Relaxed surfaces of Cs3TiS3 (P-1)

Miller indices refer to the conventional cell with roughly a = 8.7 Å, b = 7.8 Å, c = 8.3 Å, alpha = 98.3°, beta = 99.5°, gamma = 113.1°. A slab's termination, or an adsorbate's site, needn't be the most stable one. Unless it was free, the lattice is the bulk crystal's, which may come from another functional.

A (1-10) slab (12 Cs, 12 S and 4 Ti atoms), relaxed in r2SCAN with the first 8 atoms held:
28
Lattice="8.2906 0 0 -2.5493 8.7729 0 0 0 30.8367" pbc="T T F"
S 4.579 6.419 13.812
S 1.552 1.564 13.88
Cs 7.081 3.943 14.383
Cs 1.672 8.155 15.057
Cs 3.01 4.066 15.779
Cs -2.399 8.278 16.454
S 5.679 1.885 16.957
S 0.103 5.802 17.024
Cs 3.48 3.531 8.453
Cs -1.095 4.313 10.014
S 4.342 6.367 10.026
S 1.219 1.909 10.145
Cs -0.844 7.665 11.729
Cs 6.686 0.529 11.832
S 4.483 3.119 11.827
Ti 3.7 5.339 11.977
Ti 2.137 2.83 12.05
S 1.37 5.055 12.282
S 3.312 7.166 18.555
Ti 5.094 0.619 18.787
Ti 0.982 6.882 18.859
S 2.748 0.329 19.01
Cs 0.545 2.919 19.005
Cs 5.526 4.556 19.108
S 6.012 1.539 20.692
S 0.34 5.854 20.81
Cs 5.777 7.908 20.822
Cs 1.201 8.69 22.384

A (010) slab (12 Cs, 12 S and 4 Ti atoms), relaxed in r2SCAN with the first 12 atoms held:
28
Lattice="8.2906 0 0 -1.3464 8.3212 0 0 0 29.5556" pbc="T T F"
Ti 2.357 5.709 12.206
S 2.986 7.936 12.159
Cs 5.734 2.901 12.404
Cs 1.663 1.818 13.294
Cs 6 6.963 13.873
S 3.233 4.77 14.125
S 7.047 1.771 15.43
Cs 2.933 7.9 15.682
Cs 0.326 4.723 16.262
Cs 4.545 3.64 17.151
Ti 7.922 0.832 17.35
S 5.947 6.927 17.396
Cs 5.825 3.261 8.089
S -0.021 5.437 8.317
Cs 2.635 0.117 9.226
Cs 5.733 7.019 10.031
S 0.017 2.096 10.132
Ti 0.827 4.303 10.109
S 3.185 4.492 10.331
S 0.028 5.355 12.066
S 1.961 1.187 17.49
S 7.094 2.049 19.225
Ti 1.162 2.239 19.446
S 1.973 4.446 19.424
Cs 3.2 7.843 19.525
Cs -0.646 6.425 20.329
S 2.01 1.104 21.239
Cs 4.455 3.28 21.467
